Relaxed structures: amorphous Al59Sc41 oxide

A learned potential made each cell by melting and quenching, and DFT then relaxed it at 0 K.

A cell of the glass, with its volume free (Al24O60Sc16), relaxed in r2SCAN+rVV10:
100
Lattice="10.4407 0 0 0 10.4407 0 0 0 10.4407" pbc="T T T"
O 4.896 0.433 0.081
O 5.212 7.889 0.191
Sc 1.159 8.781 0.231
O 0.217 2.333 0.264
O 9.37 7.645 0.308
Al 3.934 9.386 0.503
O 0.483 5.533 0.725
O 8.14 4.159 0.812
O 5.24 4.677 0.914
O 2.252 0.052 0.956
Sc 3.921 6.347 1.022
O 2.814 7.957 1.33
O 7.384 9.355 1.275
Sc 10.071 3.965 1.442
Sc 6.413 0.718 1.582
Al 6.835 5.019 1.616
O 7.337 6.704 1.635
Al 4.057 3.356 1.681
Al 6.177 8.131 1.738
Al 9.073 7.2 2.036
O 0.437 8.176 2.223
O 5.026 9.553 2.163
O 2.607 2.282 2.319
O 3.019 4.828 2.373
Al 1.764 0.745 2.488
O 5.403 2.453 2.474
Sc 1.41 6.431 2.711
O 4.993 7.055 2.72
O 0.037 0.512 2.919
O 7.782 1.598 2.936
O 9.78 5.799 2.957
O 0.231 3.189 3.322
O 6.56 4.693 3.328
O 8.671 8.416 3.294
Al 10.228 9.265 3.441
Sc 3.885 8.756 3.644
Al 9.404 1.846 3.71
Al 6.723 2.922 3.733
O 2.454 10.29 3.799
Sc 2.225 3.566 3.906
Al 5.699 6.083 3.996
O 2.423 7.455 4.024
O 8.432 3.302 4.557
O 6.764 7.315 4.604
O 1.584 5.254 4.726
Sc 9.935 4.763 4.764
O 4.807 0.125 5.035
Al 8.502 7.908 4.982
O 4.499 5.401 5.142
Al 3.12 0.578 5.232
O 10.205 8.843 5.17
O 9.614 1.138 5.32
O 5.98 2.767 5.4
Al 3.018 6.486 5.379
O 2.77 2.308 5.485
O 4.325 7.991 5.496
O 9.089 6.377 5.759
Al 5.602 1.221 6.114
Al 6.012 8.084 6.098
O 7.647 8.966 6.15
O 10.285 3.599 6.4
Sc 0.257 10.318 6.36
Sc 8.554 2.48 6.467
O 2.249 10.19 6.516
Sc 5.561 4.617 6.758
O 6.549 6.599 6.979
O 7.557 4.209 7.094
Al 8.166 5.869 7.127
O 2.679 6.852 7.084
O 7.018 0.931 7.159
Al 3.124 2.518 7.244
O 4.404 1.317 7.442
Sc 3.374 8.816 7.509
Al 7.971 9.921 7.554
O 3.896 4.018 7.693
O 5.378 8.781 7.714
O 9.498 0.301 7.897
Al 0.343 3.468 8.056
O 1.684 2.286 8.252
O 9.216 2.796 8.635
O 0.745 5.034 8.616
Al 2.087 6.165 8.575
O 8.637 5.93 8.812
Sc 6.257 7.399 8.948
O 7.72 8.878 8.93
Sc 5.873 1.078 9.009
O 5.931 5.374 8.955
O 5.895 2.984 9.195
O 0.985 7.44 9.168
Sc 7.571 4.036 9.257
O 2.973 9.19 9.39
Al 4.557 4.285 9.477
Al 9.423 1.291 9.691
O 3.381 5.725 9.655
Al 10.153 6.311 9.709
O 7.689 1.022 10.142
Sc 2.11 1.784 10.268
O 3.517 3.101 10.419
Al 8.56 9.232 10.437
O 10.055 10.171 10.356

A cell of the glass, with its volume free (Al24O60Sc16), relaxed in r2SCAN+rVV10:
100
Lattice="10.3991 0 0 0 10.3991 0 0 0 10.3991" pbc="T T T"
Al 5.589 1.02 0.02
Al 4.499 8.842 0.002
Al 9.697 0.622 0.092
Al 9.967 3.453 0.432
O 1.009 4.381 0.416
O 6.188 5.467 0.417
Al 7.033 3.936 0.533
O 8.682 4.559 0.746
O 4.163 0.024 0.824
O 2.294 7.308 1
O 3.153 2.567 1.073
Al 0.697 8.516 1.058
Sc 4.355 6.25 1.201
O 9.59 9.577 1.216
O 10.124 1.934 1.309
O 1.732 9.87 1.604
O 6.083 0.853 1.778
Sc 8.509 6.305 1.8
O 4.873 8.348 1.818
O 10.361 7.069 1.957
O 6.865 3.421 2.237
O 3.047 5.053 2.233
O 7.521 8.03 2.239
Al 4.864 10.129 2.497
Al 3.126 3.372 2.668
Al 8.654 9.314 2.722
Al 7.138 1.767 2.784
Sc 1.68 6.366 2.923
O 8.478 0.663 3.011
O 5.463 6.081 3.013
Al 6.042 7.788 3.224
Sc 10.394 1.551 3.251
Al 2.109 9.736 3.3
O 1.713 2.741 3.519
O 3.509 0.393 3.566
O 8.187 5.618 3.575
O 2.537 8.087 3.823
O 4.357 3.071 3.893
Sc 6.34 4.468 3.907
O 5.869 9.543 3.9
O 0.732 10.361 4.155
O 9.128 8.471 4.257
O 6.834 2.133 4.48
O 1.061 5.314 4.488
O 9.782 2.825 4.679
Al 3.472 1.769 4.767
Al 8.434 6.905 4.774
O 6.692 7.331 4.96
Al 1.023 3.602 5.058
Sc 6.45 0.374 5.477
Al 8.285 2.404 5.582
Al 2.85 7.891 5.554
O 8.399 0.562 5.771
Sc 9.985 9.66 5.795
O 2.319 2.539 5.941
O 7.312 4.181 5.858
O 3.067 6.22 6.031
O 4.419 1.029 6.174
O 9.292 6.365 6.184
O 1.24 8.288 6.217
Al 5.86 7.844 6.384
O 4.24 8.595 6.359
Sc 1.001 6.142 6.488
O 0.578 4.143 6.808
O 0.83 0.354 7.013
O 6.532 9.35 7.112
O 8.941 2.633 7.218
Al 6.311 3.849 7.295
Sc 8.998 4.727 7.318
O 6.546 2.067 7.441
O 4.612 4.191 7.418
Sc 3.654 2.528 7.528
O 5.84 6.572 7.538
O 9.221 8.815 7.697
Sc 0.496 2.123 7.787
Sc 4.645 10.128 7.831
Sc 3.845 6.091 7.944
O 2.033 6.939 8.219
Sc 1.285 9.144 8.223
O 7.261 4.686 8.575
Al 7.563 9.314 8.629
Al 7.92 2.023 8.656
O 10.002 5.839 8.683
Al 9.369 7.444 8.771
O 2.134 2.631 8.942
O 4.36 1.389 9.078
O 3.176 9.43 9.082
Al 6.432 6.334 9.238
O 8.316 0.369 9.315
O 9.536 2.528 9.432
O 7.718 7.597 9.382
O 0.771 0.326 9.568
O 5.928 9.777 9.555
O 4.826 7.25 9.717
O 3.307 5.149 9.779
O 0.299 8.055 9.784
Sc 1.389 6.223 9.927
O 6.769 2.397 10.095
Al 2.536 3.697 10.298
Sc 2.553 0.803 10.365

A cell of the glass, with its volume free (Al23O60Sc17), relaxed in r2SCAN+rVV10:
100
Lattice="10.4185 0 0 0 10.4185 0 0 0 10.4185" pbc="T T T"
Al 4.724 1.587 0.028
O 8.354 3.952 0.095
O 7.29 7.595 0.219
Sc 0.065 4.08 0.282
O 9.571 6.286 0.362
O 6.329 5.306 0.719
O 3.978 8.685 0.659
O 5.673 0.334 0.938
Sc 4.939 6.846 0.855
O 3.386 2.196 0.957
O 1.768 0.166 1.05
Al 7.413 0.637 1.091
O 0.443 2.362 1.346
Sc 2.011 8.654 1.279
Al 6.878 3.64 1.391
Sc 3.83 4.08 1.786
O 7.758 2.107 1.854
Al 7.442 8.14 1.856
Al 2.023 1.73 2.142
Al 9.908 6.471 2.144
O 8.093 9.773 2.148
O 0.126 4.858 2.355
O 3.81 6.084 2.412
O 0.557 7.814 2.432
O 5.792 8.025 2.42
Sc 4.663 9.729 2.449
O 5.533 3.551 2.597
O 7.834 4.447 2.755
Sc 9.222 3.106 2.915
O 8.432 7.131 2.892
O 2.447 3.379 2.981
O 2.756 8.847 3.194
O 4.15 0.911 3.537
O 1.612 0.857 3.764
Al 8.675 9.852 3.92
Al 6.431 4.272 4.002
Sc 4.524 7.127 3.977
Sc 1.409 4.57 4.141
Al 1.124 8.233 4.12
O 9.028 1.153 4.259
O 6.244 6.026 4.294
O 0.052 3.234 4.499
Al 7.622 7.098 4.544
Al 3.024 10.206 4.603
Al 0.348 1.533 4.748
O 7.415 8.865 4.684
O 4.679 9.114 4.65
O 10.12 9.21 4.694
O 0.944 6.539 4.782
Al 4.738 1.765 4.984
O 4.906 3.515 5.052
O 7.596 3.639 5.226
O 6.188 0.977 5.628
O 3.853 6.273 5.596
O 2.002 9.032 5.577
O 8.715 6.458 5.693
O 3.49 0.973 6.032
Al 3.884 4.549 6.035
Sc 7.896 1.809 6.08
O 2.227 4.016 6.063
Al 10.368 6.421 6.246
Sc 5.991 9.349 6.151
O 0.473 1.369 6.47
O 6.291 7.297 6.744
Sc 8.018 4.846 6.83
Sc 0.074 9.839 6.782
O 8.562 0.086 7.035
O 10.03 4.89 7.091
Al 2.385 8.316 7.198
Al 4.597 6.791 7.263
O 0.561 7.736 7.309
O 4.19 8.702 7.275
O 4.828 4.897 7.473
Sc 0.943 3.355 7.577
Al 3.012 0.852 7.735
O 7.708 2.986 7.767
O 2.87 6.729 7.915
O 1.975 9.856 8.078
O 8.586 8.057 8.36
Al 6.924 7.49 8.455
O 6.527 9.358 8.471
O 2.108 2.062 8.591
O 7.384 5.685 8.689
Al 8.273 9.876 8.668
O 4.348 0.751 8.932
O 5.229 7.073 9.107
O 10.067 2.564 9.176
Sc 4.699 9.201 9.208
Al 8.31 2.551 9.337
O 1.282 4.676 9.274
Sc 5.517 4.67 9.266
Sc 10.288 7.788 9.29
O 10.063 9.821 9.282
Al 2.437 5.958 9.418
O 7.954 0.853 9.837
Sc 0.851 1.023 9.869
O 1.64 7.334 10.203
O 5.877 2.921 10.278
O 3.792 5.219 10.313
Al 7.892 5.818 10.405

A cell of the glass, with its volume free (Al24O60Sc16), relaxed in r2SCAN+rVV10:
100
Lattice="10.344 0 0 0 10.344 0 0 0 10.344" pbc="T T T"
O 3.096 3.564 0.05
Al 1.175 6.861 0.139
O 2.734 7.767 0.166
Al 10.322 9.277 0.244
O 0.482 3.188 0.257
Al 9.427 4.313 0.279
O 3.766 10.313 0.279
O 0.794 0.423 0.631
O 5.198 2.385 0.695
O 6.64 10.221 0.703
Al 4.006 6.633 0.856
O 0.271 5.592 0.962
Sc 7.355 1.76 1.102
O 5.46 4.914 1.508
O 5.088 7.792 1.538
O 0.347 8.059 1.512
Sc 1.782 4.082 1.61
O 8.579 4.431 1.831
Sc 4.961 9.806 1.856
O 2.851 5.856 1.955
Al 0.355 1.122 2.172
O 9.044 1.695 2.161
Al 4.869 2.722 2.424
Al 6.963 4.791 2.527
Sc 9.524 6.425 2.526
O 7.456 6.564 2.492
O 6.627 2.94 2.734
O 1.083 2.554 2.97
O 3.437 3.565 3.001
Al 5.981 7.337 2.991
O 4.951 1.119 3.219
Sc 1.555 8.523 3.222
O 3.319 9.441 3.197
Sc 9.367 3.397 3.449
O 0.501 10.251 3.439
O 0.287 4.998 3.456
Al 3.423 5.462 3.646
O 6.133 8.966 3.618
O 4.95 6.344 4.068
O 10.327 7.482 4.205
O 7.528 4.573 4.278
O 2.491 7.008 4.311
Al 3.951 0.221 4.397
Al 2.176 2.901 4.477
Sc 6.652 2.437 4.788
O 8.812 2.086 4.884
O 2.478 4.601 4.955
O 2.871 1.395 5.059
O 7.949 7.366 5.145
Al 6.976 9.035 5.136
Sc 10.273 0.652 5.217
Sc 0.933 5.825 5.24
O 5.102 3.358 5.31
Al 7.95 5.65 5.621
Al 9.497 8.24 5.575
O 8.553 9.764 5.587
O 6.331 0.506 5.718
O 0.825 2.495 5.72
Sc 3.906 7.564 5.651
O 9.51 4.777 5.909
O 3.877 9.603 5.936
O 0.745 9.325 6.124
O 5.99 8.387 6.435
Al 9.579 2.999 6.474
Al 7.805 0.868 6.836
O 7.57 2.747 6.843
Sc 2.44 0.668 7.01
Sc 5.01 4.25 6.98
O 2.229 7.012 6.962
O 4.622 6.314 7.141
O 9.826 7.318 7.079
O 7.07 5.687 7.2
Al 5.299 9.973 7.211
O 9.519 1.141 7.289
Al 1.059 8.231 7.551
O 3.145 4.237 7.653
Al 6.031 7.261 7.829
O 4.231 0.94 7.878
O 6.854 0.125 8.128
O 9.982 3.466 8.161
Al 3.158 5.963 8.198
Sc 7.695 3.974 8.437
O 2.115 9.398 8.363
O 1.809 1.735 8.639
Al 8.989 6.991 8.636
O 4.884 8.619 8.593
O 5.742 3.722 8.839
Sc 1.569 3.768 8.79
O 7.455 7.868 8.887
O 1.667 5.766 9.176
Sc 10.082 1.595 9.291
O 8.732 5.474 9.448
O 0.111 7.915 9.36
Al 3.416 9.035 9.484
Al 7.313 9.563 9.546
Sc 3.724 1.679 9.666
O 4.353 5.854 9.66
O 8.978 10.105 9.837
O 8.311 2.809 10.019
Al 4.857 4.191 10.313

A cell of the glass, with its volume free (Al24O60Sc16), relaxed in r2SCAN+rVV10:
100
Lattice="10.3018 0 0 0 10.3018 0 0 0 10.3018" pbc="T T T"
O 9.867 2.802 0.153
Al 2.919 7.532 0.17
O 10.224 0.103 0.331
O 7.709 10.099 0.297
Al 8.853 1.21 0.498
O 2.808 0.825 0.629
O 3.224 3.534 0.7
O 1.417 8.211 0.717
Al 4.346 10.143 0.702
O 6.23 8.023 0.945
O 6.068 3.611 1.181
O 3.886 6.515 1.196
Al 7.762 8.767 1.407
O 1.018 4.851 1.544
Al 10.185 6.3 1.589
O 9.249 7.895 1.628
Sc 1.277 10.013 1.594
O 3.695 8.916 1.932
Sc 9.975 3.472 2.004
Sc 4.352 4.763 1.968
O 8.828 5.171 2.002
O 8.325 1.671 2.152
Sc 3.029 2.113 2.216
Al 4.997 7.507 2.154
O 4.901 0.749 2.264
O 1.053 2.109 2.619
O 5.922 6.042 2.726
Sc 6.195 2.361 2.808
Al 7.508 5.405 3.09
O 0.541 6.934 3.242
O 7.81 9.142 3.185
O 4.368 3.213 3.33
O 10.175 9.984 3.29
Al 4.06 9.786 3.446
Al 8.381 0.562 3.587
Al 9.569 8.228 3.555
O 3.18 5.461 3.682
O 5.313 8.456 3.713
O 2.771 0.636 3.862
O 7.435 3.832 3.879
Al 2.034 6.679 4.146
O 8.188 6.739 4.126
O 6.751 1.081 4.296
Sc 0.741 1.21 4.414
Al 6.883 7.93 4.472
O 2.868 8.206 4.531
O 9.133 1.673 4.806
Sc 3.498 4.085 5.127
Al 8.348 3.215 5.276
O 9.852 8.236 5.394
Al 4.354 8.024 5.489
O 1.873 2.839 5.626
Al 6.289 0.225 5.718
O 9.818 4.122 5.656
O 5.813 7.004 5.654
O 7.32 9.147 5.68
O 4.615 9.873 5.708
Sc 9.751 6.165 5.755
O 1.479 6.264 5.798
O 4.586 2.476 5.882
Sc 3.092 1.145 5.98
O 1.139 0.184 6.152
O 7.129 3.559 6.543
Sc 1.31 8.292 6.638
O 4.201 5.143 6.678
Al 0.801 3.484 7.005
Sc 6.29 5.479 6.959
O 8.112 6.22 7.007
Al 5.779 2.606 7.125
O 3.545 7.907 7.113
O 6.386 0.973 7.3
Sc 8.273 8.355 7.258
Al 0.174 0.409 7.694
O 10.072 2.129 7.699
O 10.123 7.321 7.741
O 3.292 0.925 7.887
Al 3.793 6.315 7.925
Sc 4.426 9.652 8.114
O 8.864 10.045 8.147
O 10.189 4.568 8.217
O 6.387 8.981 8.335
O 2.133 3.445 8.352
O 1.142 9.387 8.387
O 5.454 6.373 8.642
O 5.315 3.285 8.675
Al 9.048 5.966 8.717
Al 9.135 3.19 8.868
Al 7.017 0.327 8.964
O 7.888 4.535 9.185
O 2.596 6.301 9.187
Sc 3.499 2.328 9.344
O 8.095 7.434 9.319
O 7.736 2.016 9.456
Al 6.337 7.633 9.494
O 5.271 0.658 9.7
Sc 10.176 8.417 9.662
Sc 1.429 4.731 9.833
O 4.033 8.71 9.789
Al 6.629 3.479 9.851
O 10.226 6.253 10.087
